Relaxed structures: P3121 GeO2(10-10) on Imma MgB7(011)

3 cells of GeO2(10-10) on 2 of MgB7(011), with [1-213] along [1-11]; the film is strained by −2.0% and −4.0% in the plane and +3.1% along its normal. The learned potential PET-MAD placed the film on the substrate, for up to three pairs of terminations. DFT then relaxed up to 6 Å on each side of the interface, with the rest of the substrate held and the rest of the film rigid, and the same atoms of each slab alone.

The strained slab of P3121 GeO2(10-10) alone (45 Ge and 90 O atoms), relaxed in r2SCAN+rVV10:
135
Lattice="-2.9772 6.5951 0 -8.9317 -6.5951 0 0 0 35.84" pbc="T T F"
O -1.306 -0.119 6.4
O -8.72 -3.737 6.762
O -8.958 0.53 7.044
O -5.718 0.92 7
O -2.596 2.104 6.968
Ge -0.937 1.506 7.111
O -4.84 3.554 7.301
O -7.225 -1.479 7.59
Ge -4.293 1.9 7.569
O -2.361 4.939 7.557
Ge -4.131 5.144 7.577
Ge -7.261 0.257 7.703
Ge -10.354 -0.17 7.905
Ge -7.711 -3.078 8.143
O -8.721 -5.714 8.36
O -6.046 -3.539 8.613
O -2.078 -0.978 9.016
O -3.892 1.354 9.173
O -7.216 0.979 9.298
O -9.615 -0.717 9.36
O -8.876 -3.303 9.466
Ge -3.212 -0.042 9.967
Ge -8.313 2.169 9.987
Ge -10.044 -2.194 10.152
O -4.654 -0.935 10.417
O -2.726 3.744 10.396
O -6.854 -5.033 10.524
O -2.343 0.487 11.391
O -7.316 2.699 11.357
O -6.624 -2.326 11.676
O -9.478 -1.725 11.718
O -11.564 -0.192 11.749
O -4.583 2.033 11.786
Ge -7.483 -5.483 12.04
Ge -5.452 -1.065 11.964
Ge -3.457 3.354 11.963
Ge -8.163 -2.5 12.489
Ge -1.216 -0.301 12.489
Ge -6.178 1.897 12.489
O -8.436 -4.199 12.704
O -6.451 0.198 12.704
O -4.466 4.595 12.704
O -4.178 -1.397 13.1
O -9.14 0.802 13.1
O -2.193 3 13.1
O -8.302 -1.78 14.066
O -1.355 0.418 14.066
O -6.317 2.617 14.066
Ge -4.164 -2.489 14.451
Ge -9.126 -0.291 14.451
Ge -2.179 1.908 14.451
O -5.82 -2.886 14.825
O -10.782 -0.687 14.825
O -3.835 1.511 14.825
O -3.345 -1.744 15.794
O -8.307 0.455 15.794
O -1.36 2.653 15.794
O -7.566 -4.597 16.171
O -5.581 -0.2 16.171
O -3.597 4.197 16.171
Ge -6.475 -3.264 16.389
Ge -4.49 1.133 16.389
Ge -2.505 5.53 16.389
Ge -9.155 -4.698 16.888
Ge -7.171 -0.301 16.888
Ge -5.186 4.096 16.888
O -7.444 -2 17.102
O -0.497 0.198 17.102
O -5.459 2.396 17.102
O -5.171 -3.595 17.499
O -10.133 -1.397 17.499
O -3.186 0.802 17.499
O -9.294 -3.979 18.464
O -7.309 0.418 18.464
O -5.324 4.815 18.464
Ge -10.119 -2.489 18.849
Ge -3.172 -0.291 18.849
Ge -8.134 1.908 18.849
O -4.828 -0.687 19.224
O -9.79 1.511 19.224
O -2.843 3.71 19.224
O -9.3 -1.744 20.193
O -2.353 0.454 20.193
O -7.315 2.653 20.193
O -6.574 -2.398 20.569
O -11.536 -0.2 20.569
O -4.589 1.998 20.569
Ge -7.467 -5.462 20.788
Ge -5.482 -1.066 20.788
Ge -3.498 3.331 20.788
Ge -8.163 -2.5 21.286
Ge -1.216 -0.301 21.286
Ge -6.178 1.897 21.286
O -8.436 -4.199 21.5
O -6.451 0.198 21.5
O -4.466 4.595 21.5
O -4.178 -1.397 21.897
O -9.14 0.802 21.897
O -2.193 3 21.897
O -8.305 -1.775 22.858
O -1.358 0.423 22.858
O -6.32 2.622 22.858
Ge -4.138 -2.475 23.255
Ge -9.1 -0.277 23.255
Ge -2.154 1.922 23.255
O -5.788 -2.844 23.71
O -10.75 -0.646 23.71
O -3.803 1.552 23.71
O -3.243 -1.671 24.517
O -8.205 0.528 24.517
O -1.258 2.726 24.517
O -7.499 -4.568 25.259
Ge -6.449 -3.175 25.28
Ge -11.411 -0.977 25.28
O -5.514 -0.172 25.259
Ge -4.464 1.222 25.28
O -3.529 4.225 25.259
Ge -9.183 -4.605 25.735
Ge -7.198 -0.208 25.735
Ge -5.214 4.189 25.735
O -7.492 -1.917 25.888
O -0.545 0.282 25.888
O -5.507 2.48 25.888
O -5.14 -3.488 26.398
O -10.102 -1.29 26.398
O -3.155 0.908 26.398
O -9.471 -3.892 27.298
O -2.524 -1.694 27.298
O -7.486 0.505 27.298
Ge -10.175 -2.377 27.777
Ge -3.228 -0.179 27.777
Ge -8.19 2.02 27.777
O -5.867 -4.211 29.209
O -10.829 -2.013 29.209
O -3.882 0.186 29.209

The interface (168 B, 45 Ge, 24 Mg and 90 O atoms), relaxed in r2SCAN+rVV10:
327
Lattice="-2.9772 6.5951 0 -8.9317 -6.5951 0 0 0 53.76" pbc="T T F"
B -6.804 -4.416 6.883
B -10.309 0.401 6.927
B -7.551 0.41 6.928
B -4.354 0.401 6.927
B -1.597 0.41 6.928
B -8.08 2.177 6.878
B -3.826 2.179 6.883
B -2.126 2.177 6.878
Mg -5.931 -2.177 7.026
Mg -2.954 4.418 7.026
B -8.934 -0.608 7.168
B -2.979 -0.608 7.168
B -8.931 -6.306 7.459
B -5.954 0.289 7.459
B -8.931 1.001 7.803
B -2.976 1.001 7.803
B -9.841 -3.606 7.854
B -8.021 -3.606 7.853
B -6.864 2.989 7.854
B -5.044 2.99 7.853
B -8.93 -2.066 8.093
B -2.975 -2.066 8.093
B -8.932 -4.876 8.676
B -5.955 1.719 8.676
B -10.38 -2.499 9.136
B -7.48 -2.501 9.133
B -4.426 -2.499 9.136
B -4.503 4.094 9.133
Mg -10.445 -0.088 9.226
Mg -7.42 -0.091 9.225
Mg -4.491 -0.089 9.226
Mg -1.465 -0.091 9.225
B -5.954 -1.728 9.269
B -2.977 4.867 9.269
B -7.465 -4.229 9.521
B -7.421 2.367 9.523
B -4.488 2.366 9.521
B -1.466 2.367 9.523
B -8.931 1.473 9.568
B -2.977 1.473 9.568
B -8.931 -1.788 9.941
B -2.976 -1.788 9.941
B -8.931 -4.616 10.517
B -5.954 1.979 10.517
B -9.85 -3.074 10.789
B -8.012 -3.074 10.787
B -8.932 -0.208 10.829
B -2.978 -0.208 10.829
B -6.872 3.521 10.789
B -5.034 3.521 10.787
B -5.955 -1.039 10.87
B -2.977 5.556 10.87
B -8.932 -5.957 11.604
B -5.954 0.638 11.604
B -10.438 -0.431 11.725
B -7.426 -0.431 11.725
B -4.483 -0.431 11.725
B -1.471 -0.431 11.725
Mg -8.932 1.877 11.779
Mg -2.977 1.877 11.779
B -6.881 -2.19 11.875
B -5.028 -2.19 11.875
B -3.904 4.406 11.875
B -2.05 4.406 11.875
B -10.982 0.485 13.146
B -6.881 0.485 13.146
B -5.027 0.485 13.146
B -0.927 0.485 13.146
Mg -8.932 -3.581 13.242
Mg -5.955 3.014 13.242
B -10.438 -1.274 13.296
B -7.426 -1.274 13.296
B -4.483 -1.274 13.296
B -4.448 5.321 13.296
B -5.955 -2.342 13.417
B -2.977 4.253 13.417
B -8.932 -1.445 14.153
B -2.977 -1.445 14.153
B -5.954 -0.657 14.165
B -2.977 5.938 14.165
B -9.859 1.345 14.253
B -8.005 1.345 14.253
B -3.904 1.345 14.253
B -2.05 1.345 14.253
B -5.954 -3.718 14.486
B -2.977 2.877 14.486
B -8.932 0.075 15.107
B -2.977 0.075 15.107
B -7.426 -4.1 15.491
B -8.932 -3.226 15.537
B -7.461 2.495 15.491
B -4.448 2.495 15.491
B -1.506 2.495 15.491
B -5.955 3.369 15.537
Mg -10.42 -1.667 15.706
Mg -7.443 -1.667 15.706
Mg -4.466 -1.667 15.706
Mg -4.466 4.928 15.706
B -5.954 -0.108 15.874
B -10.403 0.765 15.92
B -7.461 0.765 15.92
B -4.448 0.765 15.92
B -1.506 0.765 15.92
B -2.977 6.487 15.874
B -5.955 -3.41 16.304
B -2.977 3.185 16.304
B -8.932 0.383 16.925
B -2.977 0.383 16.925
B -6.881 -4.68 17.158
B -8.932 -2.678 17.246
B -8.005 1.915 17.158
B -3.904 1.915 17.158
B -2.05 1.915 17.158
B -5.955 3.917 17.246
B -5.955 -1.889 17.258
B -2.977 4.706 17.258
B -8.932 -0.993 17.994
B -2.977 -0.993 17.994
B -10.403 -2.061 18.116
B -7.461 -2.061 18.116
B -4.448 -2.061 18.116
B -4.483 4.534 18.116
Mg -8.932 -6.348 18.169
Mg -5.955 0.247 18.169
B -9.859 -3.82 18.266
B -8.005 -3.82 18.266
B -6.881 2.775 18.266
B -5.028 2.775 18.266
B -9.859 -1.145 19.536
B -8.005 -1.145 19.536
B -3.904 -1.145 19.536
B -2.05 -1.145 19.536
Mg -8.932 1.383 19.632
Mg -2.977 1.383 19.632
B -10.403 -2.904 19.686
B -7.461 -2.904 19.686
B -4.448 -2.904 19.686
B -4.483 3.691 19.686
B -8.932 -3.972 19.808
B -5.955 2.623 19.808
B -5.957 -3.075 20.548
B -5.95 4.292 20.537
B -8.928 -2.291 20.569
B -6.885 -0.268 20.607
B -5.027 -0.268 20.606
B -2.975 3.527 20.567
B -10.985 -0.274 20.653
B -0.934 -0.259 20.657
B -5.957 1.261 20.849
B -8.929 -5.33 20.886
B -5.956 -1.543 21.451
B -2.978 5.06 21.515
B -4.474 0.88 21.838
B -10.456 0.866 21.905
B -7.415 0.864 21.864
B -1.462 0.902 21.915
B -2.98 1.762 21.944
B -8.938 1.716 21.951
Mg -10.394 -3.263 22.149
Mg -7.45 -3.272 22.143
Mg -4.451 -3.259 22.097
Mg -4.485 3.335 22.109
B -2.977 -1.643 22.199
B -8.926 -1.706 22.32
B -10.438 -0.859 22.334
B -7.415 -0.864 22.271
B -4.479 -0.843 22.256
B -1.463 -0.821 22.323
B -8.92 -5.025 22.737
B -5.931 1.533 22.657
B -5.919 -1.247 23.247
B -2.994 5.362 23.341
B -6.787 0.288 23.454
B -4.979 0.284 23.469
B -11.025 0.287 23.556
B -0.92 0.326 23.596
B -5.935 -4.299 23.745
B -2.984 2.256 23.707
B -8.906 -3.455 23.787
B -5.971 2.946 23.776
B -5.857 -2.648 24.292
B -7.929 1.071 24.438
B -4.434 2.828 24.438
B -7.496 3.063 24.44
B -3.066 3.947 24.351
B -9.846 0.996 24.535
B -1.508 2.868 24.517
B -7.341 -3.627 24.632
Mg -2.536 -1.458 24.597
B -3.967 1.063 24.637
B -2.111 1.124 24.706
Mg -7.611 -1.259 25.076
O -8.8 0.37 25.36
O -1.681 2.071 25.858
O -3.34 -1.392 26.327
Ge -2.764 3.659 26.302
Ge -4.356 0.007 26.374
Ge -7.239 -4.061 26.612
O -6.22 -0.782 26.665
O -8.167 -5.474 27.055
O -4.271 3.212 27.055
O -10.665 -2.045 27.435
O -5.754 -4.002 27.553
O -8.002 -2.616 27.901
O -3.994 0.423 28.094
Ge -6.873 -1.168 28.246
O -1.169 -0.55 28.263
O -6.19 1.697 28.284
Ge -9.058 -5.789 28.495
Ge -5.069 3.003 28.567
Ge -9.669 -2.724 28.684
O -8.156 -0.064 28.71
Ge -7.862 1.672 28.741
Ge -2.832 -0.626 28.86
O -1.091 2.199 28.938
O -3.143 -2.314 29.137
O -5.834 -1.565 29.577
O -10.795 0.64 29.709
O -3.805 2.809 29.743
O -9.745 -1.969 30.233
O -8.048 2.301 30.352
O -2.812 0.094 30.477
Ge -5.773 -2.773 30.855
Ge -10.685 -0.634 30.874
Ge -3.73 1.513 30.89
O -7.413 -3.202 31.267
O -5.387 1.079 31.261
O -3.353 5.42 31.265
O -4.896 -2.145 32.229
O -9.858 0.053 32.229
O -2.911 2.251 32.229
O -9.117 -4.998 32.606
O -7.133 -0.602 32.606
O -5.148 3.795 32.606
Ge -8.026 -3.666 32.824
Ge -6.041 0.731 32.824
Ge -4.056 5.128 32.824
Ge -8.722 -0.703 33.323
Ge -1.775 1.496 33.323
Ge -6.737 3.694 33.323
O -8.995 -2.402 33.537
O -2.048 -0.204 33.537
O -7.01 1.995 33.537
O -6.722 -3.996 33.934
O -4.737 0.4 33.934
O -2.752 4.797 33.934
O -3.898 -2.182 34.899
O -8.86 0.017 34.899
O -1.913 2.215 34.899
Ge -4.723 -0.692 35.285
Ge -9.685 1.506 35.285
Ge -2.738 3.704 35.285
O -8.364 -5.485 35.659
O -6.379 -1.089 35.659
O -4.394 3.308 35.659
O -5.889 -4.344 36.628
O -10.851 -2.145 36.628
O -3.904 0.053 36.628
O -8.125 -2.8 37.004
O -1.178 -0.602 37.004
O -6.14 1.597 37.004
Ge -9.018 -5.864 37.223
Ge -7.033 -1.467 37.223
Ge -5.049 2.93 37.223
Ge -9.714 -2.901 37.721
Ge -2.767 -0.703 37.721
Ge -7.729 1.496 37.721
O -8.002 -0.204 37.935
O -1.056 1.995 37.935
O -6.018 4.193 37.935
O -5.729 -1.798 38.332
O -10.691 0.4 38.332
O -3.744 2.599 38.332
O -9.853 -2.182 39.298
O -2.906 0.017 39.298
O -7.868 2.215 39.298
Ge -5.715 -2.891 39.683
Ge -10.677 -0.692 39.683
Ge -3.731 1.506 39.683
O -7.371 -3.287 40.057
O -5.387 1.11 40.057
O -3.402 5.506 40.057
O -4.896 -2.145 41.026
O -9.858 0.053 41.026
O -2.911 2.251 41.026
O -9.117 -4.998 41.403
O -7.133 -0.602 41.403
O -5.148 3.795 41.403
Ge -8.026 -3.666 41.621
Ge -6.041 0.731 41.621
Ge -4.056 5.128 41.621
Ge -8.739 -0.698 42.103
Ge -1.792 1.501 42.103
Ge -6.754 3.699 42.103
O -9.04 -2.399 42.266
O -2.093 -0.201 42.266
O -7.055 1.997 42.266
O -6.766 -3.898 42.839
O -4.781 0.499 42.839
O -2.796 4.896 42.839
O -4.124 -2.148 43.614
O -9.086 0.051 43.614
O -2.139 2.249 43.614
Ge -4.679 -0.608 44.23
Ge -9.641 1.59 44.23
Ge -2.694 3.789 44.23
O -8.609 -4.822 44.476
O -6.624 -0.425 44.476
O -4.639 3.972 44.476
O -10.093 -2.148 44.966
O -3.146 0.051 44.966
O -8.108 2.249 44.966
Ge -9.15 -3.418 45.59
Ge -2.203 -1.22 45.59
Ge -7.165 0.979 45.59
O -4.912 -1.481 45.941
O -9.874 0.718 45.941
O -2.927 2.916 45.941
Ge -8.597 -5.891 46.032
O -7.494 -2.951 45.988
Ge -6.612 -1.495 46.032
O -5.509 1.446 45.988
Ge -4.627 2.902 46.032
O -3.524 5.843 45.988
O -9.44 -4.595 46.889
O -7.455 -0.198 46.889
O -5.47 4.199 46.889

The strained slab of P3121 GeO2(10-10) alone (45 Ge and 90 O atoms), relaxed in r2SCAN+rVV10:
135
Lattice="-2.9772 6.5951 0 -8.9317 -6.5951 0 0 0 33.6" pbc="T T F"
O -8.297 -5.701 6.829
O -6.312 -1.307 6.828
O -4.328 3.096 6.831
O -4.054 -2.953 6.877
O -9.016 -0.75 6.872
O -2.067 1.456 6.873
Ge -4.915 -1.726 7.757
Ge -7.721 -1.432 7.825
Ge -9.877 0.473 7.757
Ge -0.774 0.771 7.827
Ge -2.929 2.678 7.758
Ge -5.735 2.965 7.831
O -3.846 -0.41 8.134
O -8.807 1.789 8.136
O -1.861 3.993 8.142
O -8.078 -3.053 8.323
O -6.091 1.343 8.327
O -4.109 5.744 8.322
Ge -2.598 -1.002 9.247
Ge -7.561 1.194 9.248
Ge -9.543 -3.2 9.251
O -5.622 -2.133 9.323
O -10.584 0.068 9.323
O -3.639 2.264 9.321
O -7.794 -0.528 9.365
O -0.847 1.674 9.367
O -5.807 3.872 9.369
O -9.789 -2.353 10.737
O -2.844 -0.155 10.733
O -7.807 2.041 10.734
Ge -5.666 -3.005 10.809
Ge -10.628 -0.805 10.809
Ge -3.681 1.394 10.809
O -7.341 -3.341 11.153
O -5.356 1.057 11.153
O -3.371 5.453 11.153
O -4.918 -2.121 12.124
O -9.88 0.078 12.124
O -2.933 2.276 12.124
O -9.139 -4.974 12.501
O -7.154 -0.577 12.501
O -5.169 3.82 12.501
Ge -8.047 -3.641 12.719
Ge -6.062 0.756 12.719
Ge -4.078 5.153 12.719
Ge -8.743 -0.678 13.218
Ge -1.796 1.52 13.218
Ge -6.758 3.719 13.218
O -9.016 -2.377 13.432
O -2.069 -0.179 13.432
O -7.032 2.019 13.432
O -6.743 -3.972 13.829
O -4.758 0.425 13.829
O -2.773 4.822 13.829
O -3.92 -2.157 14.794
O -8.882 0.041 14.794
O -1.935 2.24 14.794
Ge -4.744 -0.668 15.18
Ge -9.707 1.531 15.18
Ge -2.76 3.729 15.18
O -8.385 -5.461 15.554
O -6.4 -1.064 15.554
O -4.415 3.333 15.554
O -5.91 -4.319 16.523
O -10.872 -2.121 16.523
O -3.925 0.078 16.523
O -8.146 -2.775 16.899
O -1.2 -0.577 16.899
O -6.162 1.622 16.899
Ge -9.04 -5.839 17.118
Ge -7.055 -1.442 17.118
Ge -5.07 2.954 17.118
Ge -9.736 -2.876 17.616
Ge -2.789 -0.678 17.616
Ge -7.751 1.52 17.616
O -8.024 -0.179 17.83
O -1.077 2.019 17.83
O -6.039 4.218 17.83
O -5.751 -1.773 18.227
O -10.713 0.425 18.227
O -3.766 2.623 18.227
O -9.874 -2.157 19.193
O -2.927 0.041 19.193
O -7.889 2.24 19.193
Ge -5.737 -2.866 19.578
Ge -10.699 -0.668 19.578
Ge -3.752 1.531 19.578
O -7.393 -3.262 19.952
O -5.408 1.134 19.952
O -3.423 5.531 19.952
O -4.918 -2.121 20.921
O -9.88 0.078 20.921
O -2.933 2.276 20.921
O -9.139 -4.974 21.298
O -7.154 -0.577 21.298
O -5.169 3.82 21.298
Ge -8.047 -3.641 21.516
Ge -6.062 0.756 21.516
Ge -4.078 5.153 21.516
Ge -8.76 -0.673 21.998
Ge -1.814 1.526 21.998
Ge -6.776 3.724 21.998
O -9.061 -2.375 22.161
O -2.115 -0.176 22.161
O -7.077 2.022 22.161
O -6.787 -3.873 22.734
O -4.802 0.524 22.734
O -2.818 4.92 22.734
O -4.146 -2.123 23.509
O -9.107 0.075 23.509
O -2.161 2.274 23.509
Ge -4.7 -0.583 24.125
Ge -9.662 1.615 24.125
Ge -2.715 3.813 24.125
O -8.63 -4.797 24.371
O -6.645 -0.4 24.371
O -4.66 3.997 24.371
O -10.114 -2.123 24.861
O -3.168 0.075 24.861
O -8.13 2.274 24.861
Ge -9.171 -3.393 25.485
Ge -2.224 -1.195 25.485
Ge -7.187 1.004 25.485
O -4.933 -1.456 25.836
O -9.895 0.742 25.836
O -2.948 2.941 25.836
Ge -8.619 -5.867 25.927
O -7.516 -2.926 25.883
Ge -6.634 -1.47 25.927
O -5.531 1.47 25.883
Ge -4.649 2.927 25.927
O -3.546 5.867 25.883
O -9.461 -4.57 26.784
O -7.476 -0.173 26.784
O -5.492 4.223 26.784
